Relaxed structures: I4/mmm In(001) on Pm-3m HoRh(100)

1 cell of In(001) on 1 of HoRh(100), with [010] along [010]; the film is strained by +2.0% and +2.0% in the plane and −3.9% along its normal. The learned potential PET-MAD placed the film on the substrate, for up to three pairs of terminations. DFT then relaxed up to 6 Å on each side of the interface, with the rest of the substrate held and the rest of the film rigid, and the same atoms of each slab alone.

The interface (Ho4In5Rh4), relaxed in r2SCAN+rVV10:
13
Lattice="3.3742 0 0 0 3.3742 0 0 0 35.84" pbc="T T F"
Ho 0 0.001 6.692
Rh 1.685 1.685 8.274
Ho 0.004 0.003 10.068
Rh 1.687 1.687 11.778
Ho 0 0 13.465
Rh 1.69 1.686 15.134
Ho 0.008 3.373 16.832
Rh 1.704 1.685 18.513
In 0.004 3.373 20.008
In 1.559 1.698 22.221
In 3.138 0.018 24.579
In 1.451 1.697 26.852
In 3.139 0.015 29.149

The strained slab of I4/mmm In(001) alone (In5), relaxed in r2SCAN+rVV10:
5
Lattice="3.3742 0 0 0 3.3742 0 0 0 22.4" pbc="T T F"
In 3.185 0.012 6.419
In 1.498 1.699 8.827
In 3.186 0.012 11.199
In 1.499 1.692 13.472
In 3.187 0.009 15.769

The interface (Ho4In5Rh4), relaxed in r2SCAN+rVV10:
13
Lattice="3.3742 0 0 0 3.3742 0 0 0 38.4" pbc="T T F"
Rh 1.682 1.681 7.699
Ho 3.37 3.368 9.03
Rh 1.685 1.685 10.813
Ho 0 0 12.455
Rh 1.687 1.687 14.142
Ho 0.003 0.004 15.816
Rh 1.697 1.698 17.545
Ho 0.02 0.023 19.211
In 1.711 1.716 21.518
In 0.042 0.064 23.754
In 1.746 1.783 26.115
In 0.059 0.088 28.388
In 1.747 1.78 30.685
